Relaxed crystal structures

Ga2GeO5 (Pnnm), relaxed in r2SCANh:
{"group": "Pnnm", "cell": {"a": 8.097, "b": 8.259, "c": 5.826}, "sites": [["Ga", "4e", 0, 0, 0.2437], ["Ga", "4g", 0.1306, 0.3604, 0], ["Ge", "4g", 0.2463, 0.751, 0], ["O", "4g", 0.0739, 0.1369, 0], ["O", "4g", 0.1003, 0.5984, 0], ["O", "4g", 0.4304, 0.6378, 0], ["O", "8h", 0.2288, 0.873, 0.2438]]}

MgSn2O5 (C2/c), relaxed in r2SCAN:
{"group": "C2/c", "cell": {"a": 10.542, "b": 5.273, "c": 7.34, "beta": 111.05}, "sites": [["Mg", "4a", 0, 0, 0], ["Sn", "8f", 0.3674, 0.0052, 0.7787], ["O", "8f", 0.0814, 0.341, 0.9439], ["O", "8f", 0.3142, 0.3397, 0.3457], ["O", "4e", 0, 0.2155, 0.25]]}
